Relaxed structures: amorphous SiO2/HfO2 with an oxide layer of 75% Zr and 25% Ba

Each slab has the added oxide between SiO2 below and HfO2 above. Learned potentials melted, quenched and relaxed it. DFT then relaxed only its middle, for up to 12 steps.

A slab (Ba2Hf24O110Si24Zr6), relaxed in r2SCAN:
166
Lattice="10.5 0 0 0 10.5 0 0 0 29" pbc="T T F"
O 7.008 1.477 5.107
O 7.602 4.289 5.14
O 7.91 9.407 5.192
O 3.692 1.853 5.307
O 3.615 4.779 5.407
O 8.846 6.849 5.365
O 2.352 7.379 5.483
O 5.194 10.15 5.511
O 0.074 8.82 5.715
O 2.514 9.981 5.809
Si 6.789 10.482 5.751
Si 7.038 2.917 5.877
Si 9.007 8.393 5.918
Si 7.943 5.652 6.012
Si 3.836 0.393 6.061
Si 3.943 3.288 6.061
Si 2.973 6.073 6.23
Si 1.629 8.667 6.203
O 6.534 6.389 6.324
O 5.534 3.272 6.417
O 8.116 2.613 7.043
O 1.665 5.462 6.981
O 4.109 6.675 7.236
O 2.869 3.189 7.291
O 8.678 5.124 7.376
O 6.96 10.434 7.372
O 8.649 8.45 7.516
O 0.127 3.354 7.595
O 3.984 0.674 7.666
Si 5.672 6.67 7.656
Si 1.584 4.051 7.759
O 1.655 8.47 7.829
Si 9.042 3.619 7.89
Si 7.398 9.168 8.292
O 6.181 8.06 8.351
O 5.913 5.393 8.624
O 1.791 0.266 9.127
Si 3.435 0.302 9.098
Si 1.921 9.114 9.274
O 1.799 4.137 9.368
O 8.72 3.52 9.471
O 3.561 9.203 9.474
O 7.866 9.619 9.751
O 4.778 3.667 10.09
Si 5.372 5.17 10.134
O 4.114 1.163 10.233
O 6.712 1.949 10.173
O 4.203 6.218 10.537
O 1.231 8.597 10.627
Si 5.211 2.252 10.695
Si 8.12 2.605 10.659
Si 1.624 4.419 10.927
O 9.173 1.436 10.977
O 1.592 6.048 11.121
O 6.524 5.279 11.242
Si 7.447 9.299 11.28
O 0.493 3.547 11.63
O 7.654 7.74 11.609
O 6.013 9.925 11.566
Si 3.13 6.028 11.756
O 2.991 4.346 11.956
O 0.599 0.143 12.086
O 7.86 3.314 12.092
Si 1.256 9.161 12.171
Si 9.586 0.652 12.313
O 5.052 2.071 12.286
O 8.559 9.888 12.389
Si 7.1 4.661 12.633
O 2.726 9.435 12.85
Zr 4.61 10.338 12.88
O 3.383 6.877 13.032
Zr 8.896 7.439 13.119
O 0.332 8.219 13.112
O 8.284 5.569 13.255
Zr 0.712 2.912 13.493
O 9.691 1.508 13.691
O 5.898 4.371 13.685
O 2.451 2.225 13.77
Hf 4.32 3.03 14.022
O 5.22 8.894 14.088
O 4.767 1.054 14.437
O 0.699 4.516 14.603
Zr 3.282 8.057 14.748
O 8.126 8.141 14.728
O 3.308 4.564 15.157
O 1.882 6.823 15.505
Si 1.819 5.179 15.59
O 4.649 6.924 15.662
Hf 6.356 8.039 15.764
O 5.187 2.937 15.945
O 3.329 9.714 15.942
Ba 10.083 9.622 16.039
O 6.922 6.095 16.308
O 6.53 10.019 16.315
Hf 5.135 4.998 16.389
Zr 4.86 0.715 16.455
Ba 7.923 2.894 16.994
O 1.39 4.964 17.12
O 0.865 0.625 17.623
O 8.813 0.692 17.819
O 3.86 5.244 17.86
O 6.188 8.073 17.905
O 0.908 8.205 17.904
O 3.615 0.853 18.024
O 8.97 4.894 18.046
O 8.693 8.157 17.979
O 6.13 1.212 18.179
O 6.213 4.475 18.157
O 3.45 8.121 18.182
Zr 2.109 6.488 18.265
Hf 7.504 6.289 18.379
Hf 2.165 9.842 18.371
Hf 7.349 9.879 18.427
O 0.65 2.876 19.224
Hf 10.161 1.132 19.332
Hf 4.781 4.762 19.621
O 0.635 6.264 19.589
Hf 4.818 8.072 19.629
Hf 10.04 8.115 19.571
Hf 4.76 1.015 19.683
Hf 10.038 4.408 19.652
O 5.971 6.407 19.798
O 5.897 9.777 19.832
O 0.669 9.873 19.816
O 8.748 2.801 19.992
O 4.126 2.894 20.017
O 3.405 6.322 20.03
O 8.649 9.8 20.006
O 8.667 6.486 20.052
O 3.418 9.902 20.055
O 6.969 1.097 21.65
O 1.72 4.608 21.644
O 6.969 4.598 21.645
O 1.719 8.117 21.647
O 6.969 8.101 21.648
O 1.719 1.114 21.651
O 4.248 1.106 21.843
O 9.498 1.108 21.846
O 4.248 4.605 21.84
O 9.498 4.605 21.846
O 4.248 8.109 21.842
O 9.496 8.11 21.847
Hf 3.133 2.856 22.129
Hf 8.384 2.855 22.131
Hf 3.136 6.357 22.125
Hf 8.386 6.354 22.131
Hf 3.132 9.858 22.133
Hf 8.382 9.857 22.134
Hf 0.469 1.11 23.237
Hf 5.718 1.101 23.234
Hf 0.474 4.608 23.232
Hf 5.721 4.6 23.23
Hf 0.471 8.111 23.234
Hf 5.719 8.101 23.233
O 7.013 2.849 23.602
O 1.767 2.863 23.606
O 7.018 6.345 23.603
O 1.769 6.361 23.598
O 7.013 9.846 23.608
O 1.764 9.862 23.607
O 4.572 2.854 23.657
O 9.823 2.86 23.662
O 4.576 6.354 23.654
O 9.829 6.36 23.657
O 4.571 9.854 23.66
O 9.822 9.862 23.663

A slab (Ba2Hf24O110Si24Zr6), relaxed in r2SCAN:
166
Lattice="10.5 0 0 0 10.5 0 0 0 29" pbc="T T F"
O 0.666 5.363 5.028
O 9.705 2.914 5.11
O 2.442 7.147 5.398
O 10.183 0.298 5.537
O 4.953 0.424 5.469
O 7.594 1.298 5.548
O 0.193 8.203 5.635
O 2.316 9.972 5.635
Si 10.303 4.247 5.844
Si 9.18 1.547 5.887
O 4.221 5.457 5.877
Si 0.956 6.766 5.852
O 5.508 2.968 6.004
O 6.653 5.391 6.142
O 4.506 8.368 6.097
Si 0.749 9.684 6.101
Si 6.073 1.426 6.151
Si 3.874 9.891 6.172
O 9.153 5.271 6.303
Si 3.725 6.947 6.334
Si 5.353 4.503 6.521
Si 7.882 5.614 7.147
O 0.578 3.699 7.165
O 9.308 1.839 7.485
O 0.909 6.389 7.451
O 6.154 0.969 7.717
O 0.769 9.697 7.734
O 3.804 10.355 7.736
O 7.91 7.113 7.798
O 3.369 6.848 7.93
O 5.13 4.514 8.142
Si 10.492 2.656 8.261
O 7.689 4.542 8.368
O 1.204 1.643 8.639
Si 2.011 6.292 8.637
Si 4.909 0.551 8.685
Si 1.335 0.023 9.041
Si 6.332 4.562 9.25
O 9.613 8.401 9.239
Si 8.31 7.46 9.318
O 4.304 1.826 9.494
O 2.119 4.935 9.461
O 9.997 3.371 9.595
O 1.507 7.434 9.75
O 2.62 9.899 9.764
O 5.188 9.967 9.84
O 8.927 6.078 9.97
O 6.408 3.204 10.123
O 6.021 5.795 10.204
O 7.247 8.156 10.273
Si 0.217 8.166 10.376
O 0.401 9.977 10.566
Si 4.971 2.728 10.669
Si 3.892 9.511 10.752
O 4.041 4.001 10.938
Si 2.535 4.519 10.99
Si 10.454 3.282 11.135
O 1.564 3.246 11.348
O 4.207 8.05 11.335
Si 9.196 6.023 11.574
Zr 6.193 7.132 11.638
O 9.964 1.85 11.69
O 10.193 7.378 11.7
O 9.931 4.592 11.918
O 8.717 10.047 11.883
O 3.62 0.048 11.986
Si 10.144 0.265 11.979
O 5.21 2.13 12.139
O 2.404 5.621 12.115
O 7.827 6.075 12.357
O 6.094 10.213 12.457
Si 4.857 0.694 12.81
Si 7.581 9.928 13.051
O 0.429 0.111 13.347
O 5.189 6.575 13.416
O 7.347 8.368 13.44
O 1.827 8.262 13.528
Zr 3.108 6.82 13.586
O 7.97 0.49 14.188
O 4.584 0.964 14.327
Ba 1.137 2.41 14.721
Zr 5.939 7.905 14.933
Zr 1.021 9.31 14.994
Ba 5.215 3.954 15.158
O 2.879 5.601 15.153
O 3.943 7.958 15.416
O 2.391 0.028 15.669
O 9.578 9.19 15.842
O 6.352 9.588 15.938
Hf 8.229 0.103 16.142
O 3.226 2.512 16.148
O 1.01 7.595 16.153
Zr 4.318 0.572 16.319
O 9.772 1.625 16.264
O 6.522 6.802 16.381
O 5.973 1.838 16.46
Hf 2.773 6.848 16.845
O 0.713 3.936 17.68
O 4.952 3.999 17.825
Hf 10.183 8.099 17.783
O 7.974 1.088 17.944
O 2.783 5.149 17.913
O 4.749 9.63 17.857
O 0.763 9.713 17.862
Hf 2.786 3.059 18
Hf 6.147 8.012 18.032
O 8.103 8.974 17.958
Zr 9.825 2.418 18.144
O 8.038 3.689 18.061
O 4.338 7.04 18.245
Hf 6.346 2.459 18.351
O 4.189 1.556 18.455
O 1.391 7.092 18.546
O 1.398 1.714 18.59
O 9.525 6.249 18.715
Hf 0.943 5.264 19.211
O 6.545 6.326 19.16
Hf 4.642 5.284 19.293
Hf 8.097 5.067 19.534
Hf 0.974 0.011 19.609
Hf 8.094 10.301 19.564
O 9.692 1.078 19.711
Hf 4.639 10.469 19.658
O 6.393 1.039 19.815
O 9.865 3.956 19.944
O 6.264 9.027 19.914
O 9.844 9.035 19.913
O 6.265 3.909 19.966
O 2.846 4.063 19.953
O 2.811 9.711 20.021
O 1.061 2.103 21.578
O 4.564 2.101 21.573
O 8.063 2.105 21.573
O 1.07 7.354 21.56
O 4.564 7.352 21.571
O 8.063 7.354 21.564
O 1.069 4.629 21.762
O 4.567 4.628 21.763
O 8.067 4.632 21.761
O 1.067 9.883 21.757
O 4.568 9.88 21.77
O 8.065 9.882 21.764
Hf 2.816 8.766 22.049
Hf 9.816 8.769 22.043
Hf 2.817 3.513 22.057
Hf 6.317 3.515 22.052
Hf 9.816 3.517 22.058
Hf 6.317 8.766 22.054
Hf 1.069 6.106 23.146
Hf 8.068 6.104 23.149
Hf 1.066 0.848 23.158
Hf 4.567 0.852 23.159
Hf 8.067 0.853 23.157
Hf 4.568 6.099 23.154
O 2.816 2.145 23.533
O 6.314 2.146 23.528
O 9.81 2.149 23.535
O 2.811 7.397 23.524
O 6.32 7.394 23.526
O 9.818 7.4 23.514
O 2.819 4.955 23.578
O 6.318 4.953 23.577
O 9.819 4.96 23.576
O 2.813 10.203 23.577
O 6.319 10.203 23.585
O 9.819 10.205 23.574

A slab (Ba2Hf24O110Si24Zr6), relaxed in r2SCAN:
166
Lattice="10.5 0 0 0 10.5 0 0 0 30" pbc="T T F"
O 9.567 7.525 5.403
O 6.724 8.22 5.381
O 1.742 6.793 5.859
O 4.538 7.1 5.902
Si 8.147 7.855 6.171
Si 5.357 8.448 6.32
Si 0.199 6.823 6.381
O 7.968 3.675 6.551
O 10.166 5.298 6.631
Si 3.17 6.574 6.631
O 4.016 9.436 6.662
O 6.979 1.038 6.844
O 5.403 3.307 6.831
O 3.407 5.007 6.882
O 7.877 6.436 7.015
O 8.493 9.266 6.953
Si 6.842 2.643 7.179
Si 8.683 5.002 7.237
O 6.141 8.973 7.677
Si 7.304 10.127 7.664
Si 4.506 4.257 7.798
O 0.11 7.643 7.783
O 3.148 7.397 8.036
Si 3.329 9.028 8.11
O 1.824 9.548 8.36
O 5.345 5.358 8.711
O 6.963 2.756 8.789
O 3.683 3.305 8.809
O 8.854 4.557 8.81
Si 0.592 8.653 8.947
O 7.638 0.006 9.191
O 9.391 1.949 9.437
O 4.172 9.455 9.426
O 10.077 9.801 9.43
Si 8.319 3.188 9.536
Si 9.029 0.411 9.89
O 5.148 1.338 9.972
O 0.998 7.636 10.119
Si 4.122 2.618 10.266
Si 4.764 5.592 10.318
O 3.254 6.23 10.462
Si 5.123 10.256 10.5
O 6.329 9.169 10.807
O 4.731 4.041 10.942
O 2.857 2.041 11.127
O 8.059 3.331 11.097
O 5.66 6.666 11.132
Si 2.103 7.164 11.226
O 8.801 0.44 11.465
Ba 0.956 3.834 11.843
Si 6.429 7.933 11.871
O 2.505 8.596 11.912
O 4.525 10.49 11.96
O 7.891 7.245 12.203
O 1.463 6.206 12.333
Zr 2.625 0.054 12.371
O 0.614 0.425 12.745
Si 8.107 3.274 12.718
Si 9.532 0.638 12.9
O 8.63 4.795 12.975
O 9.432 2.321 13.218
O 6.063 8.599 13.335
O 6.88 2.61 13.438
Si 7.878 6.178 13.453
O 6.302 5.854 13.758
O 8.688 10.245 13.921
O 3.086 10.094 14.244
O 3.224 2.179 14.384
O 1.048 4.088 14.558
Ba 1.465 7.552 14.651
Zr 6.832 9.838 14.695
O 8.614 6.693 14.772
O 3.855 6.043 15.025
Si 3.718 0.815 15.111
O 5.372 0.807 15.12
O 5.141 4.006 15.15
Si 5.452 5.641 15.14
Zr 3.023 4.063 15.178
O 8.238 3.94 15.526
Zr 6.631 2.675 15.559
Zr 10.162 3.095 15.617
O 7.975 1.147 16.072
O 0.619 1.471 16.295
O 6.416 5.996 16.38
O 6.594 8.988 16.386
O 1.272 9.255 16.522
O 3.107 0.664 16.607
Hf 8.49 5.85 16.661
O 10.263 6.845 16.692
Si 1.527 0.285 16.947
O 2.831 3.873 17.024
O 10.088 4.227 17.168
O 9.531 9.993 17.363
Si 8.539 0.713 17.529
O 6.32 2.978 17.467
Hf 10.3 8.288 17.957
O 8.157 7.466 18.162
Hf 6.377 8.834 18.378
O 9.116 1.93 18.457
O 7.471 0.11 18.626
O 1.564 0.179 18.617
O 4.564 7.902 18.599
O 8.175 4.912 18.825
O 4.729 5.287 18.831
O 1.638 7.927 18.768
O 4.859 10.332 18.904
Hf 2.956 4.175 18.987
O 1.2 5.293 18.969
Hf 6.231 3.941 19.146
Hf 10.153 3.885 19.235
Hf 3.124 9.212 19.245
O 1.48 2.811 19.362
O 4.354 2.844 19.616
O 9.967 7.644 19.991
Hf 8.247 6.531 20.197
O 6.597 7.766 20.185
O 6.746 2.433 20.349
Zr 4.791 6.667 20.349
Hf 5.022 1.136 20.404
Hf 8.304 1.123 20.387
Hf 1.041 1.178 20.413
Hf 1.285 6.69 20.39
O 9.893 2.486 20.721
O 3.007 0.223 20.795
O 9.966 5.246 20.828
O 3.016 5.3 20.815
O 6.487 5.288 20.831
O 3.106 7.914 20.775
O 10.002 10.429 20.79
O 6.613 10.48 20.964
O 1.272 1.179 22.507
O 4.784 1.18 22.505
O 8.277 1.186 22.505
O 1.281 6.428 22.5
O 4.776 6.431 22.502
O 8.276 6.433 22.499
O 1.278 3.899 22.696
O 4.777 3.901 22.692
O 8.277 3.906 22.7
O 1.276 9.151 22.697
O 4.777 9.153 22.701
O 8.276 9.156 22.696
Hf 3.027 5.017 22.983
Hf 6.526 5.02 22.982
Hf 10.029 5.018 22.982
Hf 3.026 10.265 22.988
Hf 6.527 10.271 22.989
Hf 10.026 10.271 22.988
Hf 1.276 2.432 24.09
Hf 4.778 2.434 24.087
Hf 8.277 2.433 24.091
Hf 1.276 7.679 24.085
Hf 4.776 7.68 24.088
Hf 8.276 7.683 24.084
O 3.029 1.137 24.457
O 6.531 1.139 24.465
O 10.024 1.138 24.465
O 3.028 3.578 24.513
O 6.524 3.582 24.511
O 10.028 3.581 24.514
O 3.027 6.384 24.458
O 6.526 6.388 24.457
O 10.029 6.387 24.454
O 3.023 8.827 24.516
O 6.527 8.829 24.514
O 10.025 8.828 24.513

A slab (Ba2Hf24O110Si24Zr6), relaxed in r2SCAN:
166
Lattice="10.5 0 0 0 10.5 0 0 0 29" pbc="T T F"
O 8.241 4.316 5.008
O 5.349 4.508 5.14
O 0.232 5.026 5.127
O 10.277 2.437 5.529
O 2.716 5.594 5.541
O 0.695 7.567 5.597
Si 9.689 3.949 5.713
Si 6.854 4.629 5.822
O 0.072 10.287 5.776
Si 1.188 6.043 5.945
O 8.18 1.117 5.97
O 2.595 9.152 5.956
Si 3.985 4.705 6.066
O 5.634 1.477 6.189
Si 9.772 1.103 6.328
O 3.477 3.138 6.304
O 6.851 6.189 6.332
Si 0.996 9.025 6.264
O 5.046 8.304 6.769
Si 7.044 1.832 6.884
Si 4.295 1.884 7.002
O 6.988 3.467 6.974
Si 3.743 9.258 7.106
O 3.729 0.395 7.319
O 9.613 4.097 7.341
O 4.532 5.652 7.316
Si 5.669 6.847 7.272
O 0.929 5.877 7.556
O 0.747 9.041 7.875
O 9.845 1.242 7.979
O 7.288 1.22 8.38
O 4.702 2.615 8.386
Si 10.188 5.199 8.379
O 3.22 8.6 8.499
O 8.946 6.193 8.663
O 6.398 7.083 8.697
Si 8.725 1.354 9.176
Si 1.758 8.89 9.152
Si 7.641 6.521 9.533
O 0.245 4.68 9.792
O 1.177 2.289 9.938
O 1.95 10.285 9.942
O 9.067 2.735 9.973
Si 4.652 2.795 9.97
O 1.27 7.809 10.241
O 8.772 0.242 10.336
O 7.222 5.149 10.289
O 4.514 4.393 10.389
Si 0.009 3.263 10.535
O 8.019 7.7 10.549
Si 2.091 1.201 10.663
O 3.631 1.755 10.663
O 6.123 2.712 10.749
Si 6.067 4.375 11.065
O 4.999 7.081 11.477
Si 1.124 7.017 11.666
O 2.227 5.876 11.808
O 10.046 6.626 11.889
Si 8.507 10.436 11.924
Si 8.791 7.664 11.974
O 0.169 3.265 12.131
O 1.629 0.939 12.204
O 9.441 9.127 12.204
O 6.955 10.151 12.24
O 5.903 4.674 12.613
Zr 5.706 8.414 12.656
Zr 4.011 5.729 12.764
O 4.237 9.958 12.765
O 9.131 1.052 12.935
O 7.601 7.446 13.04
O 1.422 8.035 12.96
Zr 2.413 9.79 13.331
Ba 5.526 1.823 13.402
Zr 0.234 1.937 13.638
O 3.64 3.651 13.619
O 4.512 7.36 13.898
O 10.49 5.641 14.634
O 2.758 5.726 14.64
O 1.528 0.579 14.69
O 9.323 3.264 14.733
O 1.355 3.447 15.006
Si 2.903 4.12 14.967
Zr 1.211 7.205 15.128
O 2.667 8.814 15.128
Ba 7.897 6.273 15.298
Si 10.452 4.241 15.397
O 6.921 0.848 15.523
O 5.789 8.873 15.618
O 4.35 0.607 15.809
O 5.464 5.986 15.791
O 10.137 7.973 15.949
Hf 4.273 7.522 16.082
O 6.819 3.832 16.197
Si 5.772 10.387 16.226
Hf 8.049 2.288 16.308
O 3.601 3.85 16.378
Hf 2.506 10.445 16.539
O 9.938 1.625 16.567
O 2.24 7.002 16.845
O 10.158 4.497 16.955
Hf 5.277 4.629 17.275
O 3.751 9.188 17.57
O 2.117 1.53 17.651
O 8.311 6.918 17.765
O 0.97 9.722 17.831
O 6.083 10.36 17.818
Hf 9.916 8.216 17.942
O 8.912 9.972 17.85
O 4.427 6.413 17.967
O 7.768 2.32 18.243
Hf 10.454 0.976 18.298
O 4.739 3.128 18.769
Hf 0.149 4.734 18.873
O 0.61 6.772 18.852
Hf 2.677 6.778 18.899
O 6.478 4.91 19.051
Zr 2.753 2.654 19.18
O 0.621 2.794 19.16
O 2.326 4.784 19.23
Hf 4.682 9.806 19.315
Hf 7.699 10.07 19.441
Hf 7.4 6.674 19.488
O 6.304 8.426 19.567
Hf 6.582 2.823 19.689
O 3.586 0.968 19.922
O 9.032 4.894 19.928
O 8.903 8.243 19.899
O 6.198 0.897 20.029
O 9.186 0.91 19.964
O 3.621 8.188 19.973
O 2.436 2.902 21.579
O 7.685 2.896 21.579
O 2.435 6.397 21.578
O 7.684 6.399 21.578
O 2.434 9.896 21.577
O 7.684 9.898 21.58
O 4.964 2.897 21.777
O 10.215 2.897 21.775
O 4.963 6.399 21.774
O 10.213 6.393 21.776
O 4.964 9.898 21.776
O 10.211 9.896 21.775
Hf 3.852 1.147 22.059
Hf 9.1 1.147 22.061
Hf 3.85 4.648 22.062
Hf 9.1 4.644 22.062
Hf 3.85 8.148 22.061
Hf 9.099 8.144 22.061
Hf 1.188 2.896 23.165
Hf 6.437 2.897 23.166
Hf 1.187 6.394 23.165
Hf 6.436 6.397 23.164
Hf 1.186 9.895 23.162
Hf 6.438 9.897 23.166
O 2.484 1.148 23.53
O 7.734 1.15 23.537
O 2.483 4.65 23.537
O 7.731 4.648 23.534
O 2.485 8.147 23.536
O 7.735 8.147 23.537
O 0.042 1.147 23.588
O 5.292 1.146 23.59
O 0.041 4.645 23.591
O 5.29 4.649 23.589
O 0.043 8.145 23.585
O 5.293 8.149 23.588

A slab (Ba2Hf24O110Si24Zr6), relaxed in r2SCAN:
166
Lattice="10.5 0 0 0 10.5 0 0 0 29" pbc="T T F"
O 6.974 1.133 5.029
O 4.211 0.313 5.21
O 9.504 0.503 5.219
O 8.792 3.213 5.219
O 1.548 0.157 5.254
Si 8.408 1.641 5.618
O 10.424 8.464 5.747
Si 5.689 0.572 5.88
Si 2.854 0.858 5.926
O 9.564 5.928 5.867
Si 0.152 10.073 5.913
O 3.076 2.492 6.001
O 7.142 5.053 6.146
Si 8.686 4.574 6.164
O 6.045 9.573 6.374
Si 9.586 7.378 6.644
O 8.088 7.968 6.744
O 4.683 4.481 6.763
O 5.433 1.809 6.917
Si 4.251 2.934 7.062
Si 5.97 5.375 7.21
O 8.391 1.663 7.253
O 5.741 6.997 7.289
Si 6.633 8.383 7.287
O 2.651 0.529 7.536
O 0.215 10.229 7.548
O 0.504 2.255 7.591
O 9.149 4.119 7.658
Si 9.465 2.589 8.055
Si 1.196 0.878 8.17
O 10.138 7.206 8.178
O 3.826 2.789 8.602
O 6.43 4.784 8.646
O 6.766 9.087 8.729
O 1.358 0.607 9.737
O 9.537 2.425 9.669
Si 10.129 7.324 9.812
O 8.331 0.26 9.965
Si 6.886 10.046 10
Si 3.635 3.184 10.13
O 0.376 8.731 10.073
O 5.782 0.717 10.184
O 2.46 4.292 10.228
O 3.918 9.511 10.218
Si 6.22 4.742 10.261
O 0.419 6.01 10.301
O 5.008 3.783 10.687
O 2.756 6.973 10.656
Si 9.163 1.342 10.8
O 5.806 6.21 10.831
O 8.805 7.472 10.786
Si 0.935 9.997 10.843
O 3.413 1.758 10.874
Si 4.384 0.44 10.978
O 7.528 4.197 11.006
Si 1.85 5.621 10.954
Si 3.324 8.375 11.226
O 6.869 9.15 11.333
O 10.326 0.45 11.603
O 2.077 9.342 11.838
Si 8.029 8.238 12.025
O 8.554 2.058 12.101
Si 5.552 6.735 12.339
O 4.455 7.935 12.299
O 4.433 0.134 12.542
Si 8.018 3.619 12.458
O 1.694 5.24 12.497
O 9.297 4.53 12.857
O 7.025 7.231 12.901
O 8.815 9.117 13.121
O 4.974 5.651 13.37
O 6.901 3.449 13.563
Zr 0.494 4.342 13.84
Zr 2.965 0.054 13.994
Zr 9.674 0.498 13.982
O 1.013 10.325 14
O 0.031 2.387 14.274
O 7.649 1 14.668
O 3.74 1.662 14.794
O 3.792 9.057 14.928
Ba 6.445 9.269 14.923
Si 4.632 5.555 14.95
O 3.087 5.339 15.323
O 0.411 5.488 15.368
Hf 6.984 2.685 15.488
O 8.665 3.709 15.631
O 5.553 4.394 15.732
O 5.229 6.816 15.851
O 9.826 0.435 16.016
O 1.664 3.154 16.301
Hf 10.155 2.552 16.449
Ba 8.66 6.107 16.48
O 2.518 0.1 16.745
Zr 3.501 2.155 16.698
Hf 3.63 8.674 16.887
Hf 1.705 5.212 17.032
O 5.575 2.058 17.09
O 8.144 1.995 17.353
O 8.065 8.822 17.481
O 5.338 9.251 17.471
Hf 5.164 5.445 17.602
O 3.382 6.733 17.626
O 3.637 4.039 17.672
O 10.366 4.187 17.727
O 0.368 6.835 17.695
Zr 8.95 0.079 17.864
O 0.081 1.542 18.278
O 6.546 6.779 18.38
O 6.719 4.313 18.477
Zr 1.72 0.204 18.589
O 3.03 1.726 18.698
O 2.783 8.96 18.735
O 10.436 9.51 18.837
Hf 6.668 2.249 18.912
O 7.237 0.255 19.14
Hf 6.558 8.823 19.081
O 1.955 5.215 19.213
Hf 10.138 7.545 19.345
Hf 10.134 3.692 19.641
O 9.058 5.531 19.646
Hf 3.234 3.621 19.687
O 4.604 5.431 19.676
Hf 3.168 7.038 19.659
Hf 7.088 5.699 20.002
O 5.065 2.696 20.125
O 8.398 2.792 20.085
O 8.131 7.805 20.132
O 4.966 8.011 20.153
O 1.377 2.867 20.251
O 1.339 7.581 20.284
O 3.162 4.123 21.821
O 6.673 4.12 21.823
O 10.169 4.122 21.824
O 3.165 9.37 21.816
O 6.673 9.37 21.818
O 10.168 9.371 21.817
O 3.164 1.593 22.015
O 6.67 1.593 22.013
O 10.166 1.594 22.018
O 3.168 6.842 22.016
O 6.666 6.841 22.012
O 10.165 6.841 22.016
Hf 1.415 2.709 22.307
Hf 4.917 2.707 22.3
Hf 8.418 2.711 22.305
Hf 1.415 7.956 22.298
Hf 4.917 7.957 22.301
Hf 8.417 7.959 22.299
Hf 3.165 0.118 23.402
Hf 6.668 0.122 23.403
Hf 10.166 0.119 23.404
Hf 3.165 5.371 23.407
Hf 6.666 5.373 23.407
Hf 10.165 5.372 23.41
O 1.415 1.264 23.833
O 4.917 1.266 23.825
O 8.416 1.268 23.832
O 1.418 4.075 23.783
O 4.913 4.076 23.771
O 8.421 4.076 23.782
O 1.415 6.518 23.831
O 4.918 6.519 23.833
O 8.412 6.52 23.83
O 1.419 9.322 23.773
O 4.917 9.325 23.771
O 8.419 9.325 23.774
